Relaxed surfaces of OsRh15Ge8 (Pm)

Miller indices refer to the conventional cell with roughly a = 5.4 Å, b = 4.0 Å, c = 15.0 Å, beta = 90.0°. A slab's termination, or an adsorbate's site, needn't be the most stable one. Unless it was free, the lattice is the bulk crystal's, which may come from another functional.

A (210) slab (32 Ge, 4 Os and 60 Rh atoms), relaxed in r2SCAN with the first 48 atoms held:
96
Lattice="9.7408 0 0 0.0528 15.1446 0 0 0 22.0808" pbc="T T F"
Ge 2.678 0.774 9.507
Rh 5.093 1.528 9.474
Rh 0.223 2.226 9.47
Ge 7.549 2.985 9.497
Ge 2.684 8.331 9.477
Rh 5.107 9.14 9.455
Rh 0.254 9.786 9.477
Ge 7.59 10.558 9.518
Rh 7.708 0.514 9.743
Rh 2.839 3.243 9.731
Rh 7.711 8.075 9.709
Os 2.871 10.814 9.74
Rh 5.504 4.3 10.064
Rh 0.644 7.024 10.065
Rh 5.541 11.883 10.079
Rh 0.691 14.605 10.096
Ge 0.794 4.561 10.299
Rh 8.121 5.319 10.326
Rh 3.252 6.012 10.325
Ge 5.67 6.772 10.296
Ge 0.827 12.138 10.308
Ge 5.718 14.349 10.327
Rh 8.172 12.879 10.361
Rh 3.302 13.572 10.359
Rh 1.763 1.539 11.738
Rh 6.633 2.238 11.735
Ge 9.094 8.342 11.741
Rh 1.776 9.152 11.719
Rh 6.664 9.797 11.742
Ge 9.088 0.786 11.772
Ge 4.219 2.996 11.762
Ge 4.26 10.569 11.783
Rh 4.378 0.526 12.008
Rh 9.249 3.254 11.996
Rh 4.381 8.087 11.974
Os 9.282 10.826 12.004
Rh 2.174 4.312 12.328
Rh 7.054 7.036 12.329
Rh 2.211 11.894 12.344
Rh 7.102 14.617 12.361
Ge 7.205 4.572 12.564
Rh 4.791 5.331 12.591
Rh 9.663 6.023 12.589
Ge 2.34 6.783 12.56
Ge 7.237 12.15 12.573
Rh 4.841 12.891 12.626
Rh 9.712 13.584 12.624
Ge 2.388 14.361 12.592
Ge 5.946 0.78 7.236
Ge 1.067 2.969 7.229
Ge 5.949 8.366 7.186
Ge 1.044 10.521 7.204
Rh 8.317 1.459 7.34
Rh 3.442 2.302 7.336
Rh 8.328 9.061 7.321
Rh 3.468 9.923 7.372
Rh 6.172 3.235 7.542
Rh 1.324 8.081 7.513
Rh 1.293 0.513 7.556
Os 6.241 10.827 7.57
Rh 8.757 4.212 7.792
Rh 3.914 7.126 7.784
Rh 8.749 11.784 7.775
Rh 3.941 14.712 7.801
Ge 9.066 6.655 7.939
Ge 4.256 12.296 7.91
Ge 4.183 4.693 7.951
Rh 1.695 5.27 8.046
Rh 6.568 6.056 8.042
Ge 9.094 14.22 7.98
Rh 1.766 12.8 8.072
Rh 6.609 13.593 8.065
Rh 8.187 1.502 14.02
Rh 3.313 2.277 14.01
Rh 8.162 9.135 13.976
Rh 3.345 9.849 14.015
Ge 5.711 0.897 14.125
Ge 0.829 2.884 14.117
Ge 5.68 8.471 14.14
Ge 0.876 10.493 14.138
Rh 1.112 8.037 14.239
Rh 1.112 0.444 14.286
Rh 5.984 3.34 14.264
Os 6.061 10.934 14.265
Rh 8.566 4.327 14.52
Rh 3.691 7.029 14.526
Rh 3.76 14.642 14.548
Rh 8.582 11.859 14.554
Rh 1.543 5.26 14.723
Rh 6.418 6.103 14.728
Ge 3.93 4.584 14.83
Ge 8.796 6.789 14.806
Rh 1.63 12.842 14.769
Rh 6.458 13.61 14.758
Ge 4.004 12.176 14.903
Ge 8.844 14.332 14.857

A (210) slab (32 Ge, 4 Os and 60 Rh atoms), relaxed in r2SCAN with the first 48 atoms held:
96
Lattice="9.7408 0 0 0.0528 15.1446 0 0 0 22.0808" pbc="T T F"
Ge 5.949 8.366 5.936
Ge 5.946 0.78 5.986
Ge 1.067 2.969 5.979
Ge 1.044 10.521 5.954
Rh 8.317 1.459 6.09
Rh 3.442 2.302 6.086
Rh 8.328 9.061 6.071
Rh 3.468 9.923 6.122
Rh 1.293 0.513 6.306
Rh 6.172 3.235 6.292
Rh 1.324 8.081 6.263
Os 6.241 10.827 6.32
Rh 8.757 4.212 6.542
Rh 3.914 7.126 6.534
Rh 8.749 11.784 6.525
Rh 3.941 14.712 6.551
Ge 4.183 4.693 6.701
Ge 9.066 6.655 6.689
Ge 4.256 12.296 6.66
Ge 9.094 14.22 6.73
Rh 1.695 5.27 6.796
Rh 6.568 6.056 6.792
Rh 1.766 12.8 6.822
Rh 6.609 13.593 6.815
Rh 5.093 1.528 8.224
Rh 0.223 2.226 8.22
Ge 7.549 2.985 8.247
Ge 2.684 8.331 8.227
Rh 5.107 9.14 8.205
Rh 0.254 9.786 8.227
Ge 2.678 0.774 8.257
Ge 7.59 10.558 8.268
Rh 7.708 0.514 8.493
Rh 2.839 3.243 8.481
Rh 7.711 8.075 8.459
Os 2.871 10.814 8.49
Rh 5.504 4.3 8.814
Rh 0.644 7.024 8.815
Rh 5.541 11.883 8.829
Rh 0.691 14.605 8.846
Ge 0.794 4.561 9.049
Ge 5.67 6.772 9.046
Rh 8.121 5.319 9.076
Rh 3.252 6.012 9.075
Ge 0.827 12.138 9.058
Rh 8.172 12.879 9.111
Rh 3.302 13.572 9.109
Ge 5.718 14.349 9.077
Rh 1.799 9.193 10.436
Rh 1.783 1.545 10.476
Rh 6.654 2.227 10.468
Ge 4.232 3.012 10.536
Ge 9.111 8.317 10.5
Rh 6.677 9.771 10.464
Ge 9.106 0.762 10.559
Ge 4.273 10.593 10.569
Rh 4.399 0.558 10.747
Rh 9.276 3.218 10.737
Rh 4.4 8.12 10.725
Os 9.293 10.794 10.76
Rh 2.172 4.291 11.04
Rh 7.046 7.065 11.042
Rh 2.194 11.882 11.058
Rh 7.087 14.657 11.083
Ge 7.168 4.585 11.235
Ge 2.302 6.781 11.227
Ge 7.193 12.189 11.209
Rh 4.764 5.374 11.315
Rh 9.638 5.976 11.305
Rh 4.788 12.951 11.344
Ge 2.361 14.343 11.283
Rh 9.676 13.535 11.358
Rh 8.125 9.139 12.715
Rh 8.149 1.513 12.781
Rh 3.275 2.279 12.764
Rh 3.303 9.854 12.769
Ge 5.684 0.899 12.891
Ge 0.806 2.892 12.878
Rh 5.942 3.351 12.947
Rh 1.07 8.038 12.908
Ge 5.654 8.476 12.904
Ge 0.846 10.503 12.908
Os 6.015 10.953 12.914
Rh 1.065 0.439 12.968
Rh 8.514 4.325 13.215
Rh 3.635 7.04 13.223
Rh 8.516 11.861 13.238
Rh 3.708 14.656 13.262
Rh 1.509 5.262 13.434
Rh 6.383 6.114 13.442
Ge 8.774 6.777 13.52
Rh 1.596 12.84 13.492
Rh 6.419 13.617 13.466
Ge 3.904 4.605 13.552
Ge 3.983 12.199 13.63
Ge 8.814 14.321 13.586

A (210) slab (32 Ge, 4 Os and 60 Rh atoms), relaxed in r2SCAN with the first 48 atoms held:
96
Lattice="9.7408 0 0 0.0528 15.1446 0 0 0 22.0808" pbc="T T F"
Ge 4.004 12.176 5.928
Ge 3.93 4.584 6.001
Ge 8.796 6.789 6.024
Ge 8.844 14.332 5.974
Rh 1.543 5.26 6.107
Rh 6.418 6.103 6.103
Rh 1.63 12.842 6.061
Rh 6.458 13.61 6.073
Rh 8.566 4.327 6.311
Rh 3.691 7.029 6.305
Rh 8.582 11.859 6.276
Rh 3.76 14.642 6.283
Rh 1.112 0.444 6.545
Rh 5.984 3.34 6.567
Rh 1.112 8.037 6.592
Os 6.061 10.934 6.566
Ge 5.711 0.897 6.706
Ge 0.829 2.884 6.714
Ge 5.68 8.471 6.691
Ge 0.876 10.493 6.693
Rh 8.187 1.502 6.81
Rh 3.313 2.277 6.821
Rh 3.345 9.849 6.816
Rh 8.162 9.135 6.855
Rh 4.791 5.331 8.24
Rh 9.663 6.023 8.241
Rh 4.841 12.891 8.205
Rh 9.712 13.584 8.207
Ge 2.388 14.361 8.239
Ge 7.205 4.572 8.267
Ge 2.34 6.783 8.27
Ge 7.237 12.15 8.258
Rh 2.174 4.312 8.502
Rh 7.054 7.036 8.501
Rh 2.211 11.894 8.487
Rh 7.102 14.617 8.47
Rh 4.378 0.526 8.823
Rh 9.249 3.254 8.835
Os 9.282 10.826 8.826
Rh 4.381 8.087 8.857
Ge 4.26 10.569 9.048
Ge 9.088 0.786 9.059
Rh 1.763 1.539 9.093
Rh 6.633 2.238 9.096
Ge 4.219 2.996 9.069
Ge 9.094 8.342 9.09
Rh 1.776 9.152 9.111
Rh 6.664 9.797 9.089
Rh 8.097 5.334 10.493
Rh 3.231 5.991 10.485
Ge 0.822 12.125 10.539
Rh 8.158 12.902 10.455
Rh 3.284 13.547 10.466
Ge 5.702 14.364 10.524
Ge 0.778 4.544 10.563
Ge 5.649 6.798 10.572
Rh 0.668 14.569 10.734
Rh 5.482 4.34 10.753
Rh 0.615 6.993 10.759
Rh 5.504 11.914 10.77
Rh 7.707 0.483 11.059
Rh 2.844 3.262 11.057
Rh 7.71 8.063 11.077
Os 2.88 10.835 11.08
Ge 2.708 0.781 11.242
Ge 2.737 8.319 11.245
Ge 7.684 10.556 11.165
Rh 5.117 1.578 11.325
Rh 0.242 2.182 11.327
Ge 7.58 2.974 11.258
Rh 5.146 9.202 11.338
Rh 0.298 9.74 11.336
Rh 1.741 5.272 12.788
Rh 6.621 6.053 12.794
Rh 1.818 12.801 12.765
Rh 6.655 13.581 12.767
Ge 4.211 4.684 12.893
Ge 9.098 6.663 12.907
Ge 9.121 14.225 12.871
Rh 8.806 4.207 12.967
Rh 3.982 7.132 12.952
Rh 8.809 11.773 12.97
Ge 4.303 12.291 12.973
Rh 3.993 14.718 12.954
Rh 1.352 0.504 13.224
Rh 6.228 3.245 13.238
Os 6.332 10.824 13.165
Rh 1.404 8.073 13.251
Rh 3.521 9.925 13.432
Rh 8.356 1.455 13.456
Rh 3.478 2.305 13.455
Rh 8.387 9.056 13.464
Ge 5.974 0.8 13.561
Ge 1.094 2.949 13.569
Ge 5.991 8.388 13.607
Ge 1.088 10.502 13.601

A (210) slab with H2O added as an adsorbate (32 Ge, 2 H, 1 O, 4 Os and 60 Rh atoms), relaxed in r2SCAN with the first 48 atoms held:
99
Lattice="9.7408 0 0 0.0528 15.1446 0 0 0 22.0808" pbc="T T F"
Ge 4.004 12.176 5.928
Ge 3.93 4.584 6.001
Ge 8.796 6.789 6.024
Ge 8.844 14.332 5.974
Rh 1.543 5.26 6.107
Rh 6.418 6.103 6.103
Rh 1.63 12.842 6.061
Rh 6.458 13.61 6.073
Rh 8.566 4.327 6.311
Rh 3.691 7.029 6.305
Rh 8.582 11.859 6.276
Rh 3.76 14.642 6.283
Rh 1.112 0.444 6.545
Rh 5.984 3.34 6.567
Rh 1.112 8.037 6.592
Os 6.061 10.934 6.566
Ge 5.711 0.897 6.706
Ge 0.829 2.884 6.714
Ge 5.68 8.471 6.691
Ge 0.876 10.493 6.693
Rh 8.187 1.502 6.81
Rh 3.313 2.277 6.821
Rh 3.345 9.849 6.816
Rh 8.162 9.135 6.855
Rh 4.791 5.331 8.24
Rh 9.663 6.023 8.241
Rh 4.841 12.891 8.205
Rh 9.712 13.584 8.207
Ge 2.388 14.361 8.239
Ge 7.205 4.572 8.267
Ge 2.34 6.783 8.27
Ge 7.237 12.15 8.258
Rh 2.174 4.312 8.502
Rh 7.054 7.036 8.501
Rh 2.211 11.894 8.487
Rh 7.102 14.617 8.47
Rh 4.378 0.526 8.823
Rh 9.249 3.254 8.835
Os 9.282 10.826 8.826
Rh 4.381 8.087 8.857
Ge 4.26 10.569 9.048
Ge 9.088 0.786 9.059
Rh 1.763 1.539 9.093
Rh 6.633 2.238 9.096
Ge 4.219 2.996 9.069
Ge 9.094 8.342 9.09
Rh 1.776 9.152 9.111
Rh 6.664 9.797 9.089
Rh 8.154 12.891 10.449
Rh 8.101 5.329 10.492
Rh 3.23 5.987 10.48
Ge 0.813 12.117 10.548
Rh 3.289 13.546 10.465
Ge 5.703 14.358 10.515
Ge 0.781 4.538 10.562
Ge 5.65 6.793 10.566
Rh 0.67 14.568 10.73
Rh 5.482 4.337 10.752
Rh 0.616 6.988 10.754
Rh 5.515 11.897 10.78
Rh 7.709 0.484 11.06
Rh 2.845 3.258 11.059
Rh 7.71 8.056 11.077
Os 2.872 10.834 11.079
Ge 2.713 0.776 11.239
Ge 2.736 8.319 11.239
Ge 7.643 10.55 11.223
Rh 5.119 1.575 11.324
Rh 0.243 2.179 11.324
Ge 7.582 2.973 11.256
Rh 0.289 9.727 11.327
Rh 5.155 9.202 11.353
Rh 6.662 13.587 12.746
Rh 1.747 5.269 12.784
Rh 6.628 6.037 12.79
Rh 1.815 12.825 12.763
Ge 4.216 4.678 12.895
Ge 9.105 6.653 12.903
Rh 3.993 7.129 12.934
Rh 8.873 11.786 12.936
Ge 4.269 12.288 12.936
Ge 9.121 14.24 12.869
Rh 8.814 4.201 12.966
Rh 3.997 14.718 12.955
Rh 1.359 0.505 13.223
Rh 6.233 3.24 13.238
Rh 1.405 8.064 13.245
Os 6.285 10.841 13.236
Rh 3.514 9.906 13.432
Rh 8.362 1.46 13.458
Rh 3.483 2.303 13.456
Rh 8.411 9.043 13.458
Ge 5.984 0.793 13.556
Ge 1.102 2.947 13.569
Ge 6.018 8.362 13.574
Ge 1.109 10.499 13.593
H 7.709 11.4 15.333
O 6.737 11.347 15.38
H 6.444 12.266 15.461

A (210) slab with H2O added as an adsorbate (32 Ge, 2 H, 1 O, 4 Os and 60 Rh atoms), relaxed in r2SCAN with the first 48 atoms held:
99
Lattice="9.7408 0 0 0.0528 15.1446 0 0 0 22.0808" pbc="T T F"
Ge 4.004 12.176 5.928
Ge 3.93 4.584 6.001
Ge 8.796 6.789 6.024
Ge 8.844 14.332 5.974
Rh 1.543 5.26 6.107
Rh 6.418 6.103 6.103
Rh 1.63 12.842 6.061
Rh 6.458 13.61 6.073
Rh 8.566 4.327 6.311
Rh 3.691 7.029 6.305
Rh 8.582 11.859 6.276
Rh 3.76 14.642 6.283
Rh 1.112 0.444 6.545
Rh 5.984 3.34 6.567
Rh 1.112 8.037 6.592
Os 6.061 10.934 6.566
Ge 5.711 0.897 6.706
Ge 0.829 2.884 6.714
Ge 5.68 8.471 6.691
Ge 0.876 10.493 6.693
Rh 8.187 1.502 6.81
Rh 3.313 2.277 6.821
Rh 3.345 9.849 6.816
Rh 8.162 9.135 6.855
Rh 4.791 5.331 8.24
Rh 9.663 6.023 8.241
Rh 4.841 12.891 8.205
Rh 9.712 13.584 8.207
Ge 2.388 14.361 8.239
Ge 7.205 4.572 8.267
Ge 2.34 6.783 8.27
Ge 7.237 12.15 8.258
Rh 2.174 4.312 8.502
Rh 7.054 7.036 8.501
Rh 2.211 11.894 8.487
Rh 7.102 14.617 8.47
Rh 4.378 0.526 8.823
Rh 9.249 3.254 8.835
Os 9.282 10.826 8.826
Rh 4.381 8.087 8.857
Ge 4.26 10.569 9.048
Ge 9.088 0.786 9.059
Rh 1.763 1.539 9.093
Rh 6.633 2.238 9.096
Ge 4.219 2.996 9.069
Ge 9.094 8.342 9.09
Rh 1.776 9.152 9.111
Rh 6.664 9.797 9.089
Rh 8.097 5.338 10.489
Rh 3.234 5.996 10.485
Ge 0.821 12.13 10.529
Rh 8.158 12.904 10.454
Rh 3.278 13.553 10.457
Ge 5.69 14.372 10.532
Ge 0.775 4.542 10.563
Ge 5.651 6.805 10.571
Rh 5.484 4.346 10.747
Rh 0.667 14.581 10.749
Rh 0.615 6.992 10.759
Rh 5.502 11.919 10.77
Rh 7.698 0.484 11.055
Rh 2.844 3.268 11.052
Rh 7.71 8.066 11.077
Os 2.881 10.837 11.083
Ge 2.736 8.321 11.244
Ge 7.683 10.56 11.162
Ge 2.676 0.79 11.286
Rh 5.115 1.595 11.318
Rh 0.262 2.163 11.342
Ge 7.586 2.974 11.252
Rh 5.144 9.208 11.335
Rh 0.298 9.742 11.333
Rh 1.824 12.788 12.745
Rh 1.745 5.281 12.787
Rh 6.623 6.06 12.793
Rh 6.655 13.577 12.771
Ge 4.215 4.696 12.886
Ge 9.098 6.67 12.906
Ge 9.096 14.234 12.852
Rh 4.038 14.711 12.921
Rh 8.814 4.213 12.952
Rh 3.983 7.14 12.953
Rh 8.81 11.777 12.969
Ge 4.304 12.285 12.977
Rh 6.229 3.263 13.228
Os 6.335 10.828 13.165
Rh 1.324 0.5 13.3
Rh 1.404 8.076 13.251
Rh 3.49 2.322 13.449
Rh 3.518 9.925 13.434
Rh 8.335 1.467 13.45
Rh 8.388 9.064 13.462
Ge 5.968 0.82 13.571
Ge 1.104 2.972 13.554
Ge 5.991 8.394 13.606
Ge 1.086 10.502 13.599
H 2.813 14.887 15.345
O 1.85 14.974 15.448
H 1.532 14.061 15.482

A (210) slab with NH3 added as an adsorbate (32 Ge, 3 H, 1 N, 4 Os and 60 Rh atoms), relaxed in r2SCAN with the first 48 atoms held:
100
Lattice="9.7408 0 0 0.0528 15.1446 0 0 0 22.0808" pbc="T T F"
Ge 4.004 12.176 5.928
Ge 3.93 4.584 6.001
Ge 8.796 6.789 6.024
Ge 8.844 14.332 5.974
Rh 1.543 5.26 6.107
Rh 6.418 6.103 6.103
Rh 1.63 12.842 6.061
Rh 6.458 13.61 6.073
Rh 8.566 4.327 6.311
Rh 3.691 7.029 6.305
Rh 8.582 11.859 6.276
Rh 3.76 14.642 6.283
Rh 1.112 0.444 6.545
Rh 5.984 3.34 6.567
Rh 1.112 8.037 6.592
Os 6.061 10.934 6.566
Ge 5.711 0.897 6.706
Ge 0.829 2.884 6.714
Ge 5.68 8.471 6.691
Ge 0.876 10.493 6.693
Rh 8.187 1.502 6.81
Rh 3.313 2.277 6.821
Rh 3.345 9.849 6.816
Rh 8.162 9.135 6.855
Rh 4.791 5.331 8.24
Rh 9.663 6.023 8.241
Rh 4.841 12.891 8.205
Rh 9.712 13.584 8.207
Ge 2.388 14.361 8.239
Ge 7.205 4.572 8.267
Ge 2.34 6.783 8.27
Ge 7.237 12.15 8.258
Rh 2.174 4.312 8.502
Rh 7.054 7.036 8.501
Rh 2.211 11.894 8.487
Rh 7.102 14.617 8.47
Rh 4.378 0.526 8.823
Rh 9.249 3.254 8.835
Os 9.282 10.826 8.826
Rh 4.381 8.087 8.857
Ge 4.26 10.569 9.048
Ge 9.088 0.786 9.059
Rh 1.763 1.539 9.093
Rh 6.633 2.238 9.096
Ge 4.219 2.996 9.069
Ge 9.094 8.342 9.09
Rh 1.776 9.152 9.111
Rh 6.664 9.797 9.089
Rh 8.1 5.328 10.494
Rh 3.23 5.987 10.482
Ge 0.812 12.117 10.547
Rh 8.154 12.888 10.453
Rh 3.289 13.545 10.465
Ge 5.703 14.355 10.513
Ge 0.78 4.538 10.561
Ge 5.65 6.789 10.562
Rh 0.669 14.569 10.729
Rh 5.481 4.335 10.752
Rh 0.614 6.988 10.755
Rh 5.517 11.894 10.78
Rh 7.709 0.484 11.057
Rh 2.845 3.259 11.059
Rh 7.708 8.055 11.074
Os 2.872 10.834 11.079
Ge 2.711 0.777 11.239
Ge 2.733 8.318 11.239
Ge 7.631 10.546 11.239
Rh 5.118 1.574 11.324
Rh 0.241 2.179 11.325
Ge 7.58 2.971 11.257
Rh 0.284 9.731 11.326
Rh 5.151 9.195 11.354
Rh 6.659 13.593 12.743
Rh 1.744 5.268 12.785
Rh 6.625 6.039 12.791
Rh 1.81 12.825 12.762
Ge 4.213 4.679 12.894
Ge 9.104 6.65 12.902
Rh 3.987 7.131 12.94
Rh 8.861 11.785 12.945
Ge 4.263 12.289 12.932
Ge 9.12 14.239 12.864
Rh 8.811 4.199 12.969
Rh 3.992 14.719 12.956
Rh 1.357 0.506 13.223
Rh 6.23 3.242 13.238
Rh 1.402 8.064 13.244
Os 6.27 10.851 13.268
Rh 3.504 9.9 13.432
Rh 8.356 1.458 13.457
Rh 3.48 2.302 13.457
Rh 8.409 9.037 13.46
Ge 5.977 0.796 13.56
Ge 1.099 2.947 13.571
Ge 6.016 8.363 13.567
Ge 1.105 10.5 13.591
N 6.627 11.31 15.372
H 6.85 12.297 15.456
H 7.401 10.78 15.757
H 5.796 11.119 15.923

A (210) slab with NH3 added as an adsorbate (32 Ge, 3 H, 1 N, 4 Os and 60 Rh atoms), relaxed in r2SCAN with the first 48 atoms held:
100
Lattice="9.7408 0 0 0.0528 15.1446 0 0 0 22.0808" pbc="T T F"
Ge 5.949 8.366 5.936
Ge 5.946 0.78 5.986
Ge 1.067 2.969 5.979
Ge 1.044 10.521 5.954
Rh 8.317 1.459 6.09
Rh 3.442 2.302 6.086
Rh 8.328 9.061 6.071
Rh 3.468 9.923 6.122
Rh 1.293 0.513 6.306
Rh 6.172 3.235 6.292
Rh 1.324 8.081 6.263
Os 6.241 10.827 6.32
Rh 8.757 4.212 6.542
Rh 3.914 7.126 6.534
Rh 8.749 11.784 6.525
Rh 3.941 14.712 6.551
Ge 4.183 4.693 6.701
Ge 9.066 6.655 6.689
Ge 4.256 12.296 6.66
Ge 9.094 14.22 6.73
Rh 1.695 5.27 6.796
Rh 6.568 6.056 6.792
Rh 1.766 12.8 6.822
Rh 6.609 13.593 6.815
Rh 5.093 1.528 8.224
Rh 0.223 2.226 8.22
Ge 7.549 2.985 8.247
Ge 2.684 8.331 8.227
Rh 5.107 9.14 8.205
Rh 0.254 9.786 8.227
Ge 2.678 0.774 8.257
Ge 7.59 10.558 8.268
Rh 7.708 0.514 8.493
Rh 2.839 3.243 8.481
Rh 7.711 8.075 8.459
Os 2.871 10.814 8.49
Rh 5.504 4.3 8.814
Rh 0.644 7.024 8.815
Rh 5.541 11.883 8.829
Rh 0.691 14.605 8.846
Ge 0.794 4.561 9.049
Ge 5.67 6.772 9.046
Rh 8.121 5.319 9.076
Rh 3.252 6.012 9.075
Ge 0.827 12.138 9.058
Rh 8.172 12.879 9.111
Rh 3.302 13.572 9.109
Ge 5.718 14.349 9.077
Rh 1.785 9.19 10.439
Ge 9.107 0.775 10.544
Rh 1.79 1.544 10.482
Rh 6.662 2.233 10.477
Ge 4.234 3.005 10.528
Ge 9.097 8.329 10.481
Rh 6.639 9.836 10.538
Ge 4.25 10.579 10.548
Rh 4.41 0.555 10.744
Rh 9.282 3.225 10.738
Rh 4.381 8.106 10.699
Os 9.286 10.812 10.757
Rh 2.176 4.289 11.035
Rh 7.042 7.074 11.042
Rh 2.196 11.877 11.063
Rh 7.096 14.654 11.064
Ge 7.179 4.596 11.239
Ge 2.303 6.776 11.232
Rh 4.771 5.364 11.315
Rh 9.642 5.99 11.308
Ge 7.211 12.188 11.297
Rh 9.697 13.565 11.349
Ge 2.383 14.343 11.284
Rh 4.828 12.895 11.369
Rh 8.187 9.148 12.705
Rh 8.181 1.515 12.776
Rh 3.304 2.285 12.767
Ge 5.667 8.479 12.824
Rh 3.311 9.835 12.76
Ge 5.704 0.919 12.876
Ge 0.823 2.892 12.869
Rh 1.103 8.021 12.935
Ge 0.874 10.486 12.89
Rh 1.116 0.449 12.987
Rh 5.974 3.364 12.963
Os 6.053 10.938 13.11
Rh 8.539 4.334 13.219
Rh 3.66 7.041 13.221
Rh 8.616 11.903 13.253
Rh 3.744 14.651 13.259
Rh 1.54 5.258 13.432
Rh 6.404 6.125 13.445
Ge 8.788 6.788 13.525
Rh 1.597 12.863 13.487
Rh 6.501 13.691 13.471
Ge 3.934 4.608 13.563
Ge 3.946 12.181 13.586
Ge 8.874 14.354 13.609
N 6.351 10.604 15.234
H 7.169 10.013 15.357
H 5.551 10.131 15.645
H 6.508 11.471 15.735
